Relaxed crystal structures

HfTaMn2Co4Sb4 (I-4), relaxed in r2SCAN:
{"group": "I-4", "cell": {"a": 5.932, "c": 11.877}, "sites": [["Mn", "2a", 0, 0, 0], ["Mn", "2c", 0, 0.5, 0.25], ["Hf", "2b", 0, 0, 0.5], ["Ta", "2d", 0, 0.5, 0.75], ["Co", "8g", 0.2596, 0.2423, 0.1276], ["Sb", "4e", 0, 0, 0.247], ["Sb", "4f", 0, 0.5, 0.4951]]}

Ta2Mn2Co3NiSb4 (C2), relaxed in r2SCAN:
{"group": "C2", "cell": {"a": 13.247, "b": 5.911, "c": 5.91, "beta": 116.69}, "sites": [["Ni", "2a", 0, 0.258, 0], ["Co", "2b", 0, 0.7225, 0.5], ["Co", "4c", 0.7501, 0.245, 0.229], ["Mn", "4c", 0.8738, -0.0087, 0.6211], ["Ta", "4c", 0.3735, -0.0047, 0.1261], ["Sb", "4c", 0.1187, -0.007, 0.8666], ["Sb", "4c", 0.6314, -0.0055, 0.3809]]}

NbMnCo2Sb2 (I-42d), relaxed in r2SCAN:
{"group": "I-42d", "cell": {"a": 5.903, "c": 11.81}, "sites": [["Mn", "4a", 0, 0, 0], ["Nb", "4b", 0, 0, 0.5], ["Co", "8d", 0.2669, 0.25, 0.125], ["Sb", "8c", 0, 0, 0.244]]}

TaMnCo2Sb2 (P-4m2), relaxed in r2SCAN:
{"group": "P-4m2", "cell": {"a": 4.179, "c": 5.892}, "sites": [["Mn", "1a", 0, 0, 0], ["Ta", "1c", 0.5, 0.5, 0.5], ["Sb", "1b", 0.5, 0.5, 0], ["Sb", "1d", 0, 0, 0.5], ["Co", "2g", 0, 0.5, 0.2667]]}

Nb2Mn2Co4Sb3As (C2), relaxed in r2SCAN:
{"group": "C2", "cell": {"a": 8.29, "b": 11.675, "c": 5.81, "beta": 134.89}, "sites": [["Mn", "2a", 0, 0, 0], ["Mn", "2b", 0, 0.7458, 0.5], ["Nb", "2a", 0, 0.494, 0], ["Nb", "2b", 0, 0.2457, 0.5], ["As", "2a", 0, 0.2423, 0], ["Sb", "2a", 0, 0.7528, 0], ["Sb", "2b", 0, 0.9909, 0.5], ["Sb", "2b", 0, 0.5024, 0.5], ["Co", "4c", 0.2442, 0.1244, 0.5032], ["Co", "4c", 0.7277, 0.8676, 0.9862]]}

Ta3NbMn4Co8Sb8 (C2), relaxed in r2SCAN:
{"group": "C2", "cell": {"a": 8.342, "b": 11.807, "c": 8.342, "beta": 90}, "sites": [["Mn", "2a", 0, 0, 0], ["Mn", "2b", 0, 0.5, 0.5], ["Mn", "4c", 0.75, 0.25, 0.25], ["Nb", "2a", 0, 0.5, 0], ["Ta", "2b", 0, 0, 0.5], ["Ta", "4c", 0.7501, 0.75, 0.2499], ["Sb", "2a", 0, 0.244, 0], ["Sb", "2a", 0, 0.756, 0], ["Sb", "2b", 0, 0.7442, 0.5], ["Sb", "2b", 0, 0.2558, 0.5], ["Sb", "4c", 0.7499, 0.4942, 0.2502], ["Sb", "4c", 0.7501, 0.0058, 0.2502], ["Co", "4c", 0.0087, 0.125, 0.2589], ["Co", "4c", 0.009, 0.6254, 0.7582], ["Co", "4c", 0.2582, 0.8746, 0.991], ["Co", "4c", 0.2588, 0.375, 0.4912]]}

Ta3NbMn4Co8Sb8 (R3m), relaxed in r2SCAN:
{"group": "R3m", "cell": {"a": 8.325, "c": 20.505}, "sites": [["Nb", "3a", 0, 0, 0.0008], ["Ta", "9b", 0.4999, 0.5001, 0.0005], ["Mn", "3a", 0, 0, 0.4999], ["Mn", "9b", 0.4999, 0.5001, 0.4998], ["Sb", "3a", 0, 0, 0.2467], ["Sb", "9b", 0.5, 0.5, 0.2469], ["Sb", "3a", 0, 0, 0.7533], ["Sb", "9b", 0.5002, 0.4998, 0.7535], ["Co", "3a", 0, 0, 0.1201], ["Co", "9b", 0.5, 0.5, 0.1202], ["Co", "3a", 0, 0, 0.629], ["Co", "9b", 0.5006, 0.4994, 0.6291]]}
